Relaxed crystal structures

Ti2RhAl (I4/mmm), relaxed in r2SCAN:
{"group": "I4/mmm", "cell": {"a": 3.862, "c": 8.218}, "sites": [["Ti", "4d", 0, 0.5, 0.25], ["Rh", "2a", 0, 0, 0], ["Al", "2b", 0, 0, 0.5]]}

TiPt7 (I4/mmm), relaxed in r2SCAN:
{"group": "I4/mmm", "cell": {"a": 3.929, "c": 15.734}, "sites": [["Ti", "2a", 0, 0, 0], ["Pt", "2b", 0, 0, 0.5], ["Pt", "4e", 0, 0, 0.2544], ["Pt", "8g", 0, 0.5, 0.1201]]}

TiPt7 (Fm-3m), relaxed in r2SCAN:
{"group": "Fm-3m", "cell": {"a": 7.866}, "sites": [["Ti", "4a", 0, 0, 0], ["Pt", "4b", 0.5, 0.5, 0.5], ["Pt", "24d", 0, 0.25, 0.25]]}

Ti3Ag2 (I4/mmm), relaxed in r2SCAN:
{"group": "I4/mmm", "cell": {"a": 3.295, "c": 15.786}, "sites": [["Ti", "2a", 0, 0, 0], ["Ti", "4e", 0, 0, 0.3976], ["Ag", "4e", 0, 0, 0.1992]]}
